Relaxed point defects in Y2CuAl3 (P63/mmc)

Each is one defect in a periodic cell, named by the atoms that it adds and removes. Nearby atoms may have rearranged, and its site needn't be the most stable one. Unless it was free, the lattice is the bulk crystal's, which may come from another functional.

One Y vacancy (Al24Cu8Y15), relaxed in r2SCAN:
47
Lattice="-5.5418 0 8.6714 -5.5418 0 -8.6714 5.5418 -9.5988 0" pbc="T T T"
Al -1.392 -8.835 -6.504
Al -2.8 -6.392 -6.517
Al -4.167 -3.994 -6.513
Al -5.542 -1.613 -6.503
Y 0 -6.399 -5.204
Y -2.766 -1.604 -4.921
Cu -2.742 -4.807 -4.382
Cu 0 -9.582 -4.335
Y -2.754 -7.987 -3.774
Y -5.542 -3.202 -3.736
Al 0 -7.991 -2.194
Al -4.147 -5.6 -2.248
Al -1.385 -5.618 -2.208
Al 1.385 -5.618 -2.208
Al -2.782 -3.211 -2.172
Al -6.927 -0.791 -2.156
Al -4.156 -0.791 -2.156
Al -1.392 -0.788 -2.168
Y 0 -3.203 -0.603
Y -2.925 -7.912 -0.54
Y 2.925 -7.912 -0.54
Y -5.542 -3.393 -0.517
Cu -2.725 -4.771 -0.012
Cu 2.725 -4.771 -0.012
Cu 0 -0.058 -0.014
Cu -5.542 -0.01 -0.013
Y 0 -6.424 0.546
Y -8.296 -1.592 0.574
Y -2.787 -1.592 0.574
Al -1.387 -8.802 2.14
Al 1.387 -8.802 2.14
Al -5.542 -1.603 2.149
Al -4.15 -8.835 2.167
Al -2.742 -6.392 2.154
Al -6.953 -3.985 2.165
Al -4.131 -3.985 2.165
Al -1.375 -3.994 2.158
Y 0 -6.402 3.709
Y -2.776 -1.604 3.751
Cu -2.8 -4.807 4.289
Cu -5.542 -0.019 4.322
Y -2.788 -7.987 4.898
Y -5.542 -3.23 4.897
Al 0 -7.998 6.432
Al -1.395 -5.6 6.424
Al -2.76 -3.211 6.5
Al -4.149 -0.788 6.503

One Cu vacancy (Al24Cu7Y16), relaxed in r2SCAN:
47
Lattice="-5.5418 0 8.6714 -5.5418 0 -8.6714 5.5418 -9.5988 0" pbc="T T T"
Al -2.77 -6.401 -6.495
Al -4.156 -3.998 -6.507
Al -5.542 -1.605 -6.458
Al -1.392 -8.794 -6.443
Y 0 -6.414 -4.92
Y -2.789 -1.598 -4.946
Cu 0 -9.596 -4.301
Cu -2.769 -4.799 -4.336
Y -2.789 -8.001 -3.725
Y -5.542 -3.206 -3.743
Al 0 -7.998 -2.155
Al -4.156 -5.6 -2.165
Al -1.384 -5.6 -2.162
Al 1.384 -5.6 -2.162
Al -2.77 -3.198 -2.176
Al -6.929 -0.799 -2.168
Al -4.155 -0.799 -2.168
Al -1.392 -0.804 -2.228
Y -2.767 -7.994 -0.588
Y 2.767 -7.994 -0.588
Y -5.542 -3.201 -0.598
Y 0 -3.206 -0.598
Cu -2.771 -4.799 0
Cu 2.771 -4.799 0
Cu -5.542 0 0
Y -5.542 -6.393 0.598
Y 0 -6.397 0.598
Y -8.309 -1.604 0.588
Y -2.774 -1.604 0.588
Al -4.15 -8.794 2.228
Al -1.387 -8.8 2.168
Al 1.387 -8.8 2.168
Al -2.772 -6.401 2.176
Al -6.926 -3.999 2.162
Al -4.158 -3.999 2.162
Al -1.386 -3.998 2.165
Al -5.542 -1.601 2.155
Y 0 -6.393 3.743
Y -2.753 -1.598 3.725
Cu -2.773 -4.799 4.336
Cu -5.542 -0.003 4.301
Y -2.753 -8.001 4.946
Y -5.542 -3.184 4.92
Al -4.15 -0.804 6.443
Al 0 -7.994 6.458
Al -1.386 -5.6 6.507
Al -2.772 -3.198 6.495

One Al vacancy (Al23Cu8Y16), relaxed in r2SCAN:
47
Lattice="-5.5418 0 8.6714 -5.5418 0 -8.6714 5.5418 -9.5988 0" pbc="T T T"
Al -1.402 -8.816 -6.504
Al -2.771 -6.409 -6.504
Al -4.153 -4.003 -6.504
Al -5.547 -1.62 -6.504
Y -0.05 -6.403 -4.914
Y -2.771 -1.62 -4.918
Cu -0.002 -9.595 -4.334
Cu -2.771 -4.815 -4.333
Y -5.561 -3.214 -3.755
Y -2.771 -8.014 -3.724
Al 0 -7.992 -2.168
Al -4.152 -5.602 -2.157
Al -1.39 -5.602 -2.157
Al 1.39 -5.602 -2.179
Al -2.771 -3.182 -2.204
Al -6.93 -0.786 -2.152
Al -4.153 -0.786 -2.183
Al -1.388 -0.786 -2.183
Y 2.771 -8.014 -0.612
Y -5.522 -3.214 -0.581
Y -0.019 -3.214 -0.581
Y -2.771 -7.949 -0.49
Cu -2.771 -4.694 -0.072
Cu 0.002 -9.595 -0.002
Cu 5.539 -9.595 -0.002
Cu 2.771 -4.815 -0.003
Y -5.592 -6.403 0.578
Y 0.05 -6.403 0.578
Y -8.313 -1.62 0.582
Y -2.771 -1.604 0.587
Al -4.171 -8.825 2.168
Al -1.371 -8.825 2.168
Al 1.402 -8.816 2.168
Al -4.117 -4.065 2.168
Al -1.424 -4.065 2.168
Al -6.931 -4.003 2.168
Al -5.536 -1.62 2.168
Y -2.771 -1.604 3.749
Y 0.05 -6.403 3.757
Cu 0.002 -9.595 4.338
Cu -2.771 -4.694 4.407
Y -2.771 -7.949 4.826
Y -5.522 -3.214 4.916
Al 0 -7.992 6.504
Al -1.39 -5.602 6.493
Al -2.771 -3.182 6.539
Al -4.153 -0.786 6.519
